Relaxed structures: Pm-3m NbIr3(110) on P31c Si3N4(10-10)

2 cells of NbIr3(110) on 1 of Si3N4(10-10), with [1-10] along [0001]; the film is strained by +2.1% and −0.4% in the plane and −0.1% along its normal. The learned potential PET-MAD placed the film on the substrate, for up to three pairs of terminations. DFT then relaxed up to 6 Å on each side of the interface, with the rest of the substrate held and the rest of the film rigid, and the same atoms of each slab alone.

The interface (30 Ir, 48 N, 10 Nb and 36 Si atoms), relaxed in r2SCAN+rVV10:
124
Lattice="5.6136 0 0 0 7.7442 0 0 0 46.08" pbc="T T F"
Si 5.57 0.753 6.827
N 1.598 1.053 6.969
N 2.188 3.832 7.104
N 4.275 1.631 7.3
N 0.08 6.882 7.319
Si 2.639 2.337 7.451
N 2.951 6.314 7.676
Si 1.681 7.311 7.93
Si 2.659 4.718 8.419
Si 4.455 6.425 8.438
Si 4.406 1.581 9.118
N 4.346 4.861 9.115
N 2.893 2.305 9.268
N 0.167 2.429 9.607
N 1.585 7.73 9.599
N 4.462 7.704 9.613
N 1.467 4.974 9.733
Si 5.582 4.106 10.044
Si 1.6 1.611 10.13
Si 1.617 6.413 10.683
Si 4.442 7.4 11.285
N 0.223 6.506 11.704
N 3.018 6.502 11.681
N 5.298 3.872 11.776
N 1.53 1.687 11.852
N 4.337 1.158 12.157
Si 5.612 2.301 12.428
Si 5.612 5.221 12.811
Si 2.806 1.349 12.977
Si 2.806 6.173 13.361
N 1.53 5.03 13.631
N 4.337 5.559 13.937
N 2.491 0 14.012
N 3.025 2.628 14.135
N 0.218 2.664 14.114
Si 1.64 3.558 14.548
Si 4.447 2.557 15.126
Si 2.806 0.222 15.698
Si 4.447 5.501 15.669
N 4.337 1.028 15.942
N 1.644 3.872 16.248
N 4.45 3.872 16.248
N 3.025 6.324 16.227
N 0.218 6.324 16.268
N 1.53 1.028 16.553
Si 5.612 0.222 16.797
Si 1.64 5.501 16.826
Si 1.64 2.557 17.369
Si 4.447 3.558 17.947
N 0.218 2.628 18.36
N 3.025 2.664 18.381
N 5.298 0 18.483
N 1.53 5.559 18.558
N 4.337 5.03 18.864
Si 5.612 6.173 19.134
Si 5.612 1.349 19.518
Si 2.806 5.221 19.684
Si 2.806 2.301 20.068
N 1.53 1.158 20.338
N 4.338 1.694 20.649
N 2.514 3.877 20.739
N 0.226 6.512 20.817
N 3.043 6.487 20.841
Si 1.652 7.418 21.228
Si 4.463 6.43 21.848
Si 4.442 1.646 22.387
Si 2.809 4.121 22.435
N 4.337 4.932 22.764
N 1.654 0.014 22.89
N 4.455 0.009 22.935
N 0.197 2.504 23.001
N 3.014 2.474 22.96
N 1.538 4.933 23.296
Si 1.61 1.616 23.462
Si 0.027 4.134 23.623
Si 1.673 6.485 24.081
Si 4.413 7.413 24.646
N 0.327 6.755 25.093
N 1.546 1.617 25.229
N 2.952 6.705 25.167
N 4.314 1.291 25.38
N 5.543 3.904 25.385
Si 0.037 2.248 25.929
Si 2.967 2.193 26.103
Nb 1.388 7.53 26.77
Ir 3.937 4.187 26.962
Nb 1.214 4.372 27.107
Ir 4.102 0.132 27.285
Ir 5.57 2.172 28.278
Ir 2.641 2.188 28.409
Ir 2.686 6.033 28.498
Ir 5.473 6.036 28.471
Ir 1.274 0.266 29.772
Nb 4.091 4.041 29.758
Ir 1.262 4.086 29.788
Nb 4.063 0.298 29.879
Ir 2.661 2.184 31.194
Ir 5.487 2.174 31.18
Ir 2.669 6.04 31.183
Ir 5.488 6.043 31.181
Nb 1.267 0.238 32.554
Ir 4.073 0.239 32.554
Nb 1.267 4.11 32.554
Ir 4.073 4.112 32.554
Ir 2.67 2.174 33.929
Ir 5.477 2.175 33.927
Ir 2.67 6.046 33.929
Ir 5.477 6.047 33.927
Ir 1.267 0.239 35.287
Nb 4.073 0.24 35.323
Ir 1.267 4.111 35.287
Nb 4.073 4.112 35.323
Ir 2.668 2.174 36.654
Ir 5.481 2.172 36.653
Ir 2.668 6.046 36.654
Ir 5.481 6.044 36.653
Ir 4.076 0.239 38.01
Ir 4.076 4.111 38.01
Nb 1.268 0.241 38.13
Nb 1.268 4.113 38.13
Ir 2.657 2.173 39.282
Ir 5.5 2.175 39.279
Ir 2.657 6.045 39.282
Ir 5.5 6.047 39.279

The strained slab of Pm-3m NbIr3(110) alone (30 Ir and 10 Nb atoms), relaxed in r2SCAN+rVV10:
40
Lattice="5.6136 0 0 0 7.7442 0 0 0 25.6" pbc="T T F"
Nb 1.296 0.232 6.781
Ir 4.102 0.232 6.768
Nb 1.296 4.104 6.781
Ir 4.102 4.104 6.768
Ir 2.685 2.167 7.889
Ir 5.52 2.167 7.889
Ir 2.685 6.04 7.889
Ir 5.52 6.04 7.889
Ir 1.295 0.231 9.334
Ir 1.295 4.104 9.334
Nb 4.102 0.232 9.38
Nb 4.102 4.104 9.38
Ir 2.695 2.167 10.722
Ir 5.51 2.167 10.722
Ir 2.695 6.04 10.722
Ir 5.51 6.04 10.722
Nb 1.296 0.231 12.106
Ir 4.102 0.232 12.106
Nb 1.296 4.103 12.106
Ir 4.102 4.104 12.106
Ir 2.699 2.167 13.48
Ir 5.506 2.167 13.478
Ir 2.699 6.039 13.48
Ir 5.506 6.039 13.478
Ir 1.296 0.232 14.838
Ir 1.296 4.104 14.838
Nb 4.102 0.233 14.874
Nb 4.102 4.105 14.874
Ir 2.697 2.167 16.205
Ir 5.51 2.164 16.204
Ir 2.697 6.039 16.205
Ir 5.51 6.037 16.204
Ir 4.105 0.231 17.562
Ir 4.105 4.103 17.562
Nb 1.297 0.234 17.681
Nb 1.297 4.106 17.681
Ir 2.686 2.165 18.834
Ir 5.529 2.167 18.831
Ir 2.686 6.038 18.834
Ir 5.529 6.039 18.831

The interface (30 Ir, 48 N, 10 Nb and 36 Si atoms), relaxed in r2SCAN+rVV10:
124
Lattice="5.6136 0 0 0 7.7442 0 0 0 48" pbc="T T F"
N 0.843 6.242 7.181
N 1.518 1.291 7.364
N 2.784 3.973 7.762
Si 0.678 0.008 7.872
Si 1.839 5.329 8.064
Si 1.753 2.566 8.373
Si 4.159 3.574 9.031
N 0.137 2.799 9.268
N 5.445 0 9.414
N 3.015 2.407 9.571
N 1.544 5.553 9.737
N 4.273 5.07 9.936
Si 5.596 6.179 10.191
Si 5.58 1.431 10.459
Si 2.796 5.232 10.854
Si 2.785 2.238 11.221
N 1.443 1.181 11.433
N 4.348 1.651 11.72
N 2.494 3.848 11.825
N 0.181 6.541 11.879
N 2.994 6.516 11.973
Si 1.587 7.454 12.335
Si 4.447 6.429 12.921
Si 4.447 1.629 13.464
Si 2.806 4.094 13.492
N 4.337 4.9 13.737
N 1.644 0 14.042
N 4.45 0 14.042
N 3.025 2.452 14.021
N 0.218 2.452 14.063
N 1.53 4.9 14.347
Si 1.64 1.629 14.62
Si 5.612 4.094 14.592
Si 1.64 6.429 15.163
Si 4.447 7.431 15.742
N 0.218 6.5 16.155
N 3.025 6.536 16.176
N 5.298 3.872 16.278
N 1.53 1.687 16.353
N 4.337 1.158 16.658
Si 5.612 2.301 16.929
Si 5.612 5.221 17.312
Si 2.806 1.349 17.478
Si 2.806 6.173 17.862
N 1.53 5.03 18.133
N 4.337 5.559 18.438
N 2.491 0 18.513
N 3.025 2.628 18.636
N 0.218 2.664 18.615
Si 1.64 3.558 19.049
Si 4.447 2.557 19.627
Si 2.806 0.222 20.199
Si 4.447 5.501 20.17
N 4.337 1.028 20.444
N 1.644 3.872 20.749
N 4.45 3.872 20.749
N 3.025 6.324 20.728
N 0.218 6.324 20.77
N 1.53 1.028 21.054
Si 5.612 0.222 21.298
Si 1.64 5.501 21.327
Si 1.647 2.56 21.824
Si 4.446 3.571 22.462
N 0.232 2.615 22.783
N 3.032 2.653 22.809
N 5.252 7.699 22.971
N 1.505 5.533 23.108
N 4.272 4.97 23.513
Si 5.576 6.142 23.69
Si 0.073 1.323 23.906
Si 2.808 2.24 24.445
Si 2.693 5.129 24.364
N 1.621 1.01 24.668
N 4.446 1.896 24.958
N 2.184 3.655 25.238
N 0.197 6.527 25.367
N 2.956 6.38 25.597
Si 1.587 7.493 25.92
Si 4.477 6.566 26.429
Si 4.742 1.966 26.619
Si 1.804 3.164 26.936
N 4.434 0.358 27.166
N 3.484 2.811 27.389
N 4.822 5.604 27.833
Ir 0.818 1.028 27.97
Ir 0.812 4.543 28.594
Nb 3.489 4.404 28.727
Nb 3.317 0.871 28.754
Ir 4.875 6.447 29.882
Ir 2.075 6.506 29.901
Ir 1.965 2.601 30.108
Ir 4.928 2.596 30.063
Nb 0.672 0.617 31.323
Ir 3.488 0.654 31.362
Nb 0.673 4.583 31.375
Ir 3.473 4.563 31.364
Ir 4.889 2.608 32.737
Ir 2.075 6.486 32.729
Ir 4.877 6.468 32.718
Ir 2.074 2.606 32.75
Ir 0.671 0.672 34.105
Nb 3.478 0.67 34.105
Ir 0.671 4.544 34.105
Nb 3.478 4.543 34.105
Ir 2.074 2.607 35.478
Ir 4.881 2.606 35.48
Ir 2.074 6.479 35.478
Ir 4.881 6.478 35.48
Ir 3.478 0.671 36.838
Ir 3.478 4.543 36.838
Nb 0.67 0.672 36.874
Nb 0.67 4.544 36.874
Ir 2.078 2.604 38.204
Ir 4.878 2.607 38.205
Ir 2.078 6.476 38.204
Ir 4.878 6.479 38.205
Ir 0.673 0.671 39.561
Ir 0.673 4.543 39.561
Nb 3.479 0.673 39.681
Nb 3.479 4.545 39.681
Ir 2.097 2.607 40.831
Ir 4.867 2.605 40.833
Ir 2.097 6.479 40.831
Ir 4.867 6.477 40.833

The interface (30 Ir, 48 N, 10 Nb and 36 Si atoms), relaxed in r2SCAN+rVV10:
124
Lattice="5.6136 0 0 0 7.7442 0 0 0 46.08" pbc="T T F"
Si 5.57 0.753 6.804
N 1.598 1.053 6.946
N 2.188 3.832 7.081
N 4.275 1.631 7.276
N 0.08 6.882 7.296
Si 2.639 2.337 7.428
N 2.951 6.314 7.653
Si 1.681 7.311 7.907
Si 2.659 4.718 8.396
Si 4.455 6.425 8.415
Si 4.406 1.581 9.094
N 4.346 4.861 9.092
N 2.893 2.305 9.245
N 0.167 2.429 9.583
N 1.585 7.73 9.576
N 4.462 7.704 9.59
N 1.467 4.974 9.709
Si 5.582 4.106 10.021
Si 1.6 1.611 10.107
Si 1.617 6.413 10.66
Si 4.442 7.4 11.262
N 0.223 6.506 11.681
N 3.018 6.502 11.658
N 1.53 1.687 11.829
N 5.298 3.872 11.753
N 4.337 1.158 12.134
Si 5.612 2.301 12.404
Si 5.612 5.221 12.788
Si 2.806 1.349 12.954
Si 2.806 6.173 13.338
N 1.53 5.03 13.608
N 4.337 5.559 13.914
N 2.491 0 13.989
N 3.025 2.628 14.111
N 0.218 2.664 14.09
Si 1.64 3.558 14.525
Si 4.447 2.557 15.103
Si 4.447 5.501 15.646
Si 2.806 0.222 15.675
N 4.337 1.028 15.919
N 1.644 3.872 16.224
N 4.45 3.872 16.224
N 0.218 6.324 16.245
N 3.025 6.324 16.203
N 1.53 1.028 16.529
Si 5.612 0.222 16.774
Si 1.64 5.501 16.802
Si 1.64 2.557 17.346
Si 4.447 3.558 17.924
N 0.218 2.628 18.337
N 3.025 2.664 18.358
N 5.298 0 18.46
N 1.53 5.559 18.535
N 4.337 5.03 18.84
Si 5.612 6.173 19.111
Si 5.612 1.349 19.495
Si 2.806 5.221 19.66
Si 2.806 2.301 20.044
N 1.53 1.158 20.315
N 4.333 1.688 20.605
N 2.495 3.886 20.718
N 0.236 6.506 20.794
N 3.045 6.495 20.809
Si 1.655 7.409 21.229
Si 4.464 6.434 21.806
Si 4.442 1.657 22.332
Si 2.78 4.14 22.421
N 4.315 4.949 22.717
N 4.495 0.019 22.887
N 0.187 2.528 22.92
N 3.018 2.478 22.885
N 1.688 7.724 22.913
Si 1.61 1.629 23.361
N 1.524 4.93 23.372
Si 5.593 4.148 23.591
Si 1.717 6.488 24.212
Si 4.48 7.39 24.58
N 1.495 1.726 25.064
N 3.13 6.568 25.165
N 0.358 6.832 25.178
N 5.229 3.846 25.32
N 4.208 1.222 25.358
Si 5.606 2.197 25.747
Si 2.813 2.022 26.088
Ir 3.71 3.952 26.969
Ir 3.489 7.546 27.069
Ir 0.723 7.564 27.093
Ir 0.784 3.936 27.174
Ir 2.172 1.873 28.429
Nb 5.047 1.901 28.391
Ir 2.258 5.744 28.481
Nb 5.093 5.82 28.507
Ir 0.825 3.799 29.846
Ir 3.63 3.811 29.806
Ir 0.83 7.719 29.832
Ir 3.634 7.733 29.811
Nb 2.238 5.767 31.132
Nb 2.25 1.9 31.185
Ir 5.03 1.89 31.183
Ir 5.04 5.777 31.196
Ir 0.833 3.832 32.553
Ir 3.639 3.831 32.555
Ir 0.833 7.704 32.553
Ir 3.639 7.704 32.555
Ir 2.236 1.897 33.928
Nb 5.043 1.896 33.928
Ir 2.236 5.769 33.928
Nb 5.043 5.768 33.928
Ir 0.831 3.83 35.303
Ir 3.641 3.83 35.303
Ir 0.831 7.702 35.303
Ir 3.641 7.702 35.303
Nb 2.235 1.895 36.675
Ir 5.043 1.896 36.685
Nb 2.235 5.767 36.675
Ir 5.043 5.768 36.685
Ir 0.813 3.829 38.123
Ir 3.659 3.829 38.119
Ir 0.813 7.702 38.123
Ir 3.659 7.701 38.119
Ir 2.238 1.894 39.263
Nb 5.043 1.894 39.266
Ir 2.238 5.766 39.263
Nb 5.043 5.766 39.266

The strained slab of Pm-3m NbIr3(110) alone (30 Ir and 10 Nb atoms), relaxed in r2SCAN+rVV10:
40
Lattice="5.6136 0 0 0 7.7442 0 0 0 25.6" pbc="T T F"
Ir 0.781 3.783 6.771
Ir 3.66 3.783 6.771
Ir 0.781 7.655 6.771
Ir 3.66 7.655 6.771
Ir 2.22 1.847 8.032
Nb 5.027 1.847 7.95
Ir 2.22 5.719 8.032
Nb 5.027 5.72 7.95
Ir 0.827 3.783 9.414
Ir 3.614 3.783 9.414
Ir 0.827 7.655 9.414
Ir 3.614 7.655 9.414
Nb 2.22 1.847 10.735
Nb 2.22 5.719 10.735
Ir 5.027 1.847 10.765
Ir 5.027 5.719 10.765
Ir 0.817 3.783 12.119
Ir 3.624 3.783 12.121
Ir 0.817 7.655 12.119
Ir 3.624 7.655 12.121
Ir 2.22 1.848 13.494
Nb 5.027 1.847 13.494
Ir 2.22 5.72 13.494
Nb 5.027 5.719 13.494
Ir 0.816 3.781 14.868
Ir 3.626 3.781 14.868
Ir 0.816 7.654 14.868
Ir 3.626 7.653 14.868
Nb 2.219 1.846 16.241
Nb 2.219 5.718 16.241
Ir 5.028 1.847 16.25
Ir 5.028 5.719 16.25
Ir 0.797 3.781 17.688
Ir 3.643 3.78 17.684
Ir 0.797 7.653 17.688
Ir 3.643 7.652 17.684
Ir 2.223 1.845 18.828
Nb 5.027 1.845 18.831
Ir 2.223 5.718 18.828
Nb 5.027 5.717 18.831
